Relaxed structures: NaMn3O6

Films of NaMn3O6 with (010) faces were cut to different thicknesses. Each has the bulk's composition, and bare surfaces. Indices refer to the conventional cell of the ordered crystal (C2/m). The in-plane lattice was held at the bulk's, and all atoms relaxed.

The (010) surface of NaMn3O6 (C2/m), 4.2 Å film, spin-polarized, relaxed in r2SCAN:
10
Lattice="5.8712 -0.0234 0 -1.3355 4.7246 0 0 0 15.8259" pbc="T T F"
O 3.594 1.148 6.558
Mn 2.268 2.351 6.613
O 0.942 3.553 6.558
Mn 2.936 -0.012 7.913
O 1.463 1.224 7.913
Na -0.668 2.362 7.913
O 3.073 3.478 7.913
Mn 2.268 2.351 9.213
O 3.594 1.148 9.268
O 0.942 3.553 9.268

The (010) surface of NaMn3O6 (C2/m), 4.2 Å film, spin-polarized, relaxed in PBEsol:
10
Lattice="5.9265 0.0007 0 -1.3287 4.6856 0 0 0 15.8259" pbc="T T F"
O 3.623 1.147 6.562
Mn 2.299 2.343 6.619
O 0.974 3.539 6.562
Mn 2.963 0 7.913
O 1.494 1.227 7.913
Na -0.664 2.343 7.913
O 3.104 3.459 7.913
Mn 2.299 2.343 9.207
O 3.623 1.147 9.264
O 0.974 3.539 9.264

The (010) surface of NaMn3O6 (C2/m), 8.4 Å film, spin-polarized, relaxed in r2SCAN:
20
Lattice="5.8712 -0.0234 0 -1.3355 4.7246 0 0 0 20.0398" pbc="T T F"
O 3.627 1.136 6.543
Mn 2.268 2.351 6.524
O 0.909 3.566 6.543
Mn 2.936 -0.012 7.788
Na -0.668 2.362 7.944
O 1.498 1.252 7.958
O 3.037 3.45 7.958
O 3.646 1.06 9.308
Mn 2.268 2.351 9.333
O 0.89 3.641 9.308
Mn 2.936 -0.012 10.707
O 1.558 1.279 10.731
O 2.978 3.422 10.731
Na 0 0 12.096
O 3.705 1.087 12.081
O 0.831 3.614 12.081
Mn 2.268 2.351 12.252
Mn 2.936 -0.012 13.516
O 1.577 1.203 13.497
O 2.959 3.498 13.497

The (010) surface of NaMn3O6 (C2/m), 8.4 Å film, spin-polarized, relaxed in PBEsol:
20
Lattice="5.9265 0.0007 0 -1.3287 4.6856 0 0 0 20.0398" pbc="T T F"
Mn 2.299 2.343 6.546
O 3.656 1.143 6.555
O 0.942 3.544 6.555
Mn 2.963 0 7.797
Na -0.664 2.343 7.938
O 1.522 1.25 7.966
O 3.076 3.436 7.966
O 3.679 1.064 9.311
Mn 2.299 2.343 9.335
O 0.919 3.622 9.311
Mn 2.963 0 10.705
O 1.583 1.279 10.729
O 3.014 3.407 10.729
Na 0 0 12.102
O 3.74 1.093 12.074
O 0.857 3.593 12.074
Mn 2.299 2.343 12.243
Mn 2.963 0 13.493
O 1.607 1.201 13.485
O 2.991 3.485 13.485

The (010) surface of NaMn3O6 (C2/m), 12.6 Å film, spin-polarized, relaxed in r2SCAN:
30
Lattice="5.8712 -0.0234 0 -1.3355 4.7246 0 0 0 24.2536" pbc="T T F"
O 3.629 1.135 6.54
Mn 2.268 2.351 6.523
O 0.907 3.566 6.54
Mn 2.936 -0.012 7.777
O 1.499 1.249 7.95
Na -0.668 2.362 7.929
O 3.036 3.452 7.95
O 3.652 1.061 9.312
Mn 2.268 2.351 9.322
O 0.884 3.64 9.312
Mn 2.936 -0.012 10.681
O 1.54 1.261 10.724
O 2.996 3.44 10.724
Na 0 0 12.127
O 3.662 1.035 12.127
Mn 2.268 2.351 12.127
O 0.874 3.666 12.127
O 1.54 1.261 13.53
O 2.996 3.44 13.53
Mn 2.936 -0.012 13.572
O 3.652 1.061 14.942
Mn 2.268 2.351 14.931
O 0.884 3.64 14.942
O 1.499 1.249 16.304
Na -0.668 2.362 16.325
O 3.036 3.452 16.304
Mn 2.936 -0.012 16.476
O 3.629 1.135 17.714
Mn 2.268 2.351 17.731
O 0.907 3.566 17.714

The (010) surface of NaMn3O6 (C2/m), 16.9 Å film, spin-polarized, relaxed in r2SCAN:
40
Lattice="5.8712 -0.0234 0 -1.3355 4.7246 0 0 0 28.4675" pbc="T T F"
O 3.632 1.129 6.514
Mn 2.268 2.351 6.477
O 0.904 3.572 6.514
Mn 2.936 -0.012 7.756
O 1.5 1.254 7.934
Na -0.668 2.362 7.898
O 3.036 3.447 7.934
O 3.647 1.061 9.285
Mn 2.268 2.351 9.284
O 0.889 3.641 9.285
Mn 2.936 -0.012 10.678
O 1.545 1.281 10.713
O 2.991 3.42 10.713
Na 0 0 12.103
O 3.667 1.03 12.103
Mn 2.268 2.351 12.135
O 0.869 3.671 12.103
Mn 2.936 -0.012 13.546
O 1.527 1.289 13.509
O 3.009 3.412 13.509
Mn 2.268 2.351 14.921
O 3.677 1.049 14.958
O 0.859 3.652 14.958
Mn 2.936 -0.012 16.333
O 1.537 1.309 16.364
Na -0.668 2.362 16.364
O 2.999 3.392 16.364
O 3.659 1.058 17.754
Mn 2.268 2.351 17.79
O 0.877 3.643 17.754
Mn 2.936 -0.012 19.184
O 1.557 1.278 19.182
O 2.979 3.423 19.182
O 3.703 1.085 20.533
O 0.832 3.616 20.533
Na 0 0 20.569
Mn 2.268 2.351 20.711
Mn 2.936 -0.012 21.991
O 1.572 1.21 21.954
O 2.964 3.491 21.954

The (010) surface of NaMn3O6 (C2/m), 16.9 Å film, spin-polarized, relaxed in PBEsol:
40
Lattice="5.9265 0.0007 0 -1.3287 4.6856 0 0 0 28.4675" pbc="T T F"
Mn 2.299 2.343 6.545
O 3.656 1.142 6.553
O 0.942 3.544 6.553
Mn 2.963 0 7.794
Na -0.664 2.343 7.926
O 1.521 1.248 7.963
O 3.077 3.439 7.963
O 3.681 1.067 9.311
Mn 2.299 2.343 9.315
O 0.917 3.62 9.311
Mn 2.963 0 10.694
O 1.564 1.279 10.734
O 3.034 3.407 10.734
Na 0 0 12.117
O 3.703 1.037 12.122
Mn 2.299 2.343 12.128
O 0.895 3.649 12.122
Mn 2.963 0 13.543
O 1.553 1.281 13.526
O 3.045 3.405 13.526
O 3.709 1.062 14.942
Mn 2.299 2.343 14.924
O 0.888 3.624 14.942
Mn 2.963 0 16.339
O 1.559 1.306 16.346
O 3.039 3.38 16.346
Na -0.664 2.343 16.351
O 3.699 1.064 17.733
O 0.899 3.622 17.733
Mn 2.299 2.343 17.773
Mn 2.963 0 19.152
O 1.581 1.277 19.157
O 3.017 3.409 19.157
Na 0 0 20.541
O 3.742 1.096 20.505
O 0.856 3.591 20.505
Mn 2.299 2.343 20.674
Mn 2.963 0 21.922
O 1.607 1.201 21.915
O 2.991 3.485 21.915
